Relaxed structures from a DFT study of BBr2 adsorbed on W(110)

They can include metastable forms and reference structures, such as a clean host or a free molecule. Learned potentials proposed many of the starting structures, and made any amorphous part.

A slab (BBr2W64), relaxed in rev-vdW-DF2 with the first 32 atoms held:
67
Lattice="10.9878 0 0 -3.6626 10.3594 0 0 0 22.5" pbc="T T F"
W 0 0 6
W 2.747 0 6
W 5.494 0 6
W 8.241 0 6
W -0.916 2.59 6
W 1.831 2.59 6
W 4.578 2.59 6
W 7.325 2.59 6
W -1.831 5.18 6
W 0.916 5.18 6
W 3.663 5.18 6
W 6.41 5.18 6
W -2.747 7.769 6
W 0 7.769 6
W 2.747 7.769 6
W 5.494 7.769 6
W 0.916 1.295 8.243
W 3.663 1.295 8.243
W 6.41 1.295 8.243
W 9.156 1.295 8.243
W 0 3.885 8.243
W 2.747 3.885 8.243
W 5.494 3.885 8.243
W 8.241 3.885 8.243
W -0.916 6.475 8.243
W 1.831 6.475 8.243
W 4.578 6.475 8.243
W 7.325 6.475 8.243
W -1.831 9.064 8.243
W 0.916 9.064 8.243
W 3.663 9.064 8.243
W 6.41 9.064 8.243
W 0.002 0.005 10.484
W -0.904 2.607 10.464
W 1.845 2.586 10.492
W 4.59 2.584 10.498
W 7.334 2.595 10.488
W 0.921 5.178 10.491
W 3.665 5.179 10.485
W 6.41 5.18 10.489
W 9.151 5.183 10.487
W -0.021 7.758 10.46
W 2.73 7.774 10.489
W 5.479 7.774 10.502
W 8.227 7.774 10.488
W -0.908 10.354 10.489
W 1.839 10.356 10.504
W 4.574 10.357 10.509
W -0.009 3.884 12.639
W -0.923 6.475 12.641
W 1.83 6.467 12.633
W -1.847 9.065 12.642
W 0.937 1.286 12.653
W 3.644 1.332 12.658
W 6.441 1.319 12.721
W 9.205 1.354 12.653
W 2.754 3.889 12.663
W 5.501 3.869 12.657
W 8.229 3.899 12.658
W 4.573 6.462 12.657
W 7.317 6.474 12.655
W 0.862 9.051 12.661
W 6.4 9.056 12.702
W 3.674 9.013 12.752
B 5.029 10.219 14.157
Br 2.034 9.917 14.806
Br 5.26 10.346 16.08

A slab (BBr2W64), relaxed in rev-vdW-DF2 with the first 32 atoms held:
67
Lattice="10.9878 0 0 -3.6626 10.3594 0 0 0 22.5" pbc="T T F"
W 0 0 6
W 2.747 0 6
W 5.494 0 6
W 8.241 0 6
W -0.916 2.59 6
W 1.831 2.59 6
W 4.578 2.59 6
W 7.325 2.59 6
W -1.831 5.18 6
W 0.916 5.18 6
W 3.663 5.18 6
W 6.41 5.18 6
W -2.747 7.769 6
W 0 7.769 6
W 2.747 7.769 6
W 5.494 7.769 6
W 0.916 1.295 8.243
W 3.663 1.295 8.243
W 6.41 1.295 8.243
W 9.156 1.295 8.243
W 0 3.885 8.243
W 2.747 3.885 8.243
W 5.494 3.885 8.243
W 8.241 3.885 8.243
W -0.916 6.475 8.243
W 1.831 6.475 8.243
W 4.578 6.475 8.243
W 7.325 6.475 8.243
W -1.831 9.064 8.243
W 0.916 9.064 8.243
W 3.663 9.064 8.243
W 6.41 9.064 8.243
W 10.978 0.015 10.489
W -0.911 2.614 10.46
W 1.834 2.585 10.491
W 4.587 2.578 10.492
W 7.333 2.584 10.489
W 0.911 5.183 10.487
W 3.65 5.163 10.464
W 6.405 5.176 10.484
W 9.147 5.191 10.488
W 0 7.769 10.489
W 2.745 7.759 10.487
W 5.494 7.774 10.51
W 8.232 7.782 10.502
W -0.914 10.358 10.485
W 1.841 10.35 10.498
W 4.584 10.354 10.503
W 0.921 1.298 12.634
W -0.001 3.892 12.64
W 2.746 3.893 12.639
W 8.236 3.9 12.642
W 3.661 1.286 12.663
W 6.369 1.3 12.659
W 9.153 1.349 12.66
W 5.51 3.868 12.653
W 4.54 6.41 12.655
W -0.917 6.482 12.655
W 1.815 6.482 12.658
W 7.33 6.486 12.703
W 3.65 9.025 12.72
W -1.822 9.073 12.657
W 0.932 9.063 12.656
W 6.461 9.071 12.751
B 5.779 7.392 14.159
Br 5.036 10.323 14.806
Br 5.747 7.138 16.083

A slab (BBr2W64), relaxed in rev-vdW-DF2 with the first 32 atoms held:
67
Lattice="10.9878 0 0 -3.6626 10.3594 0 0 0 22.5" pbc="T T F"
W 0 0 6
W 2.747 0 6
W 5.494 0 6
W 8.241 0 6
W -0.916 2.59 6
W 1.831 2.59 6
W 4.578 2.59 6
W 7.325 2.59 6
W -1.831 5.18 6
W 0.916 5.18 6
W 3.663 5.18 6
W 6.41 5.18 6
W -2.747 7.769 6
W 0 7.769 6
W 2.747 7.769 6
W 5.494 7.769 6
W 0.916 1.295 8.243
W 3.663 1.295 8.243
W 6.41 1.295 8.243
W 9.156 1.295 8.243
W 0 3.885 8.243
W 2.747 3.885 8.243
W 5.494 3.885 8.243
W 8.241 3.885 8.243
W -0.916 6.475 8.243
W 1.831 6.475 8.243
W 4.578 6.475 8.243
W 7.325 6.475 8.243
W -1.831 9.064 8.243
W 0.916 9.064 8.243
W 3.663 9.064 8.243
W 6.41 9.064 8.243
W 0.001 0 10.483
W 2.744 0.005 10.491
W 5.494 0 10.495
W 1.826 2.593 10.484
W 4.572 2.59 10.491
W 7.324 2.583 10.483
W 10.064 2.597 10.495
W 0.906 5.185 10.495
W 3.662 5.179 10.483
W 6.413 5.17 10.491
W 9.15 5.184 10.496
W -2.736 7.769 10.491
W 0.006 7.773 10.483
W 2.752 7.767 10.487
W 5.502 7.764 10.486
W 4.583 10.355 10.487
W 6.402 1.276 12.641
W 0.017 3.873 12.646
W 5.466 3.881 12.639
W -1.837 9.092 12.64
W 0.931 9.078 12.641
W 0.907 1.302 12.654
W 3.658 1.298 12.659
W 9.158 1.268 12.65
W 8.234 3.837 12.723
W 2.737 3.891 12.654
W -0.872 6.497 12.723
W 1.858 6.482 12.65
W 4.589 6.472 12.658
W 7.313 6.483 12.694
W 3.674 9.056 12.658
W 6.415 9.055 12.658
B 8.65 5.537 14.275
Br 8.06 3.894 15.429
Br -0.991 6.651 15.427

A slab (BBr2W64), relaxed in rev-vdW-DF2 with the first 32 atoms held:
67
Lattice="10.9878 0 0 -3.6626 10.3594 0 0 0 22.5" pbc="T T F"
W 0 0 6
W 2.747 0 6
W 5.494 0 6
W 8.241 0 6
W -0.916 2.59 6
W 1.831 2.59 6
W 4.578 2.59 6
W 7.325 2.59 6
W -1.831 5.18 6
W 0.916 5.18 6
W 3.663 5.18 6
W 6.41 5.18 6
W -2.747 7.769 6
W 0 7.769 6
W 2.747 7.769 6
W 5.494 7.769 6
W 0.916 1.295 8.243
W 3.663 1.295 8.243
W 6.41 1.295 8.243
W 9.156 1.295 8.243
W 0 3.885 8.243
W 2.747 3.885 8.243
W 5.494 3.885 8.243
W 8.241 3.885 8.243
W -0.916 6.475 8.243
W 1.831 6.475 8.243
W 4.578 6.475 8.243
W 7.325 6.475 8.243
W -1.831 9.064 8.243
W 0.916 9.064 8.243
W 3.663 9.064 8.243
W 6.41 9.064 8.243
W 5.502 0.012 10.476
W -0.911 2.582 10.487
W 1.831 2.59 10.486
W 4.573 2.598 10.487
W 7.325 2.59 10.496
W 0.909 5.19 10.503
W 3.654 5.189 10.488
W 6.403 5.183 10.492
W 9.149 5.168 10.476
W -2.742 7.763 10.495
W 0 7.77 10.488
W 2.742 7.776 10.495
W 5.494 7.769 10.487
W -0.909 10.349 10.503
W -3.654 10.351 10.488
W 4.585 10.357 10.492
W 6.426 1.31 12.641
W 8.225 3.869 12.64
W 7.297 6.479 12.645
W 3.691 9.062 12.644
W 0.931 1.286 12.66
W 3.667 1.339 12.655
W 9.171 1.292 12.66
W -0.004 3.841 12.655
W 2.732 3.895 12.66
W 5.48 3.887 12.66
W -0.926 6.392 12.701
W 1.806 6.46 12.682
W 4.551 6.474 12.652
W -1.805 9.08 12.681
W 0.927 9.146 12.702
W 6.438 9.066 12.652
B -0.009 7.773 14.188
Br -1.473 6.875 15.379
Br 1.446 8.658 15.39

A slab (BBr2W64), relaxed in rev-vdW-DF2 with the first 32 atoms held:
67
Lattice="10.9878 0 0 -3.6626 10.3594 0 0 0 22.5" pbc="T T F"
W 0 0 6
W 2.747 0 6
W 5.494 0 6
W 8.241 0 6
W -0.916 2.59 6
W 1.831 2.59 6
W 4.578 2.59 6
W 7.325 2.59 6
W -1.831 5.18 6
W 0.916 5.18 6
W 3.663 5.18 6
W 6.41 5.18 6
W -2.747 7.769 6
W 0 7.769 6
W 2.747 7.769 6
W 5.494 7.769 6
W 0.916 1.295 8.243
W 3.663 1.295 8.243
W 6.41 1.295 8.243
W 9.156 1.295 8.243
W 0 3.885 8.243
W 2.747 3.885 8.243
W 5.494 3.885 8.243
W 8.241 3.885 8.243
W -0.916 6.475 8.243
W 1.831 6.475 8.243
W 4.578 6.475 8.243
W 7.325 6.475 8.243
W -1.831 9.064 8.243
W 0.916 9.064 8.243
W 3.663 9.064 8.243
W 6.41 9.064 8.243
W 2.737 0.009 10.497
W 5.492 0.002 10.485
W 10.982 0.006 10.504
W 1.833 2.599 10.487
W 4.578 2.59 10.489
W 7.334 2.578 10.502
W 10.072 2.586 10.509
W -1.827 5.183 10.485
W 0.928 5.196 10.465
W 3.668 5.176 10.487
W 6.419 5.168 10.488
W 5.49 7.746 10.46
W -0.008 7.781 10.492
W 2.745 7.774 10.491
W 8.233 7.775 10.489
W 4.588 10.345 10.489
W 1.834 6.466 12.639
W 4.581 6.467 12.641
W 7.331 6.459 12.642
W 3.657 9.061 12.633
W 0.927 1.332 12.72
W 3.645 1.296 12.657
W 6.399 1.285 12.657
W 2.764 3.877 12.658
W 5.496 3.877 12.655
W 8.236 3.873 12.702
W 0.04 3.951 12.654
W -0.93 6.492 12.652
W 6.416 9.01 12.661
W -1.79 9.059 12.657
W 0.918 9.072 12.662
W 9.104 1.289 12.75
B 9.791 2.967 14.157
Br 10.499 0.043 14.807
Br 9.822 3.232 16.08
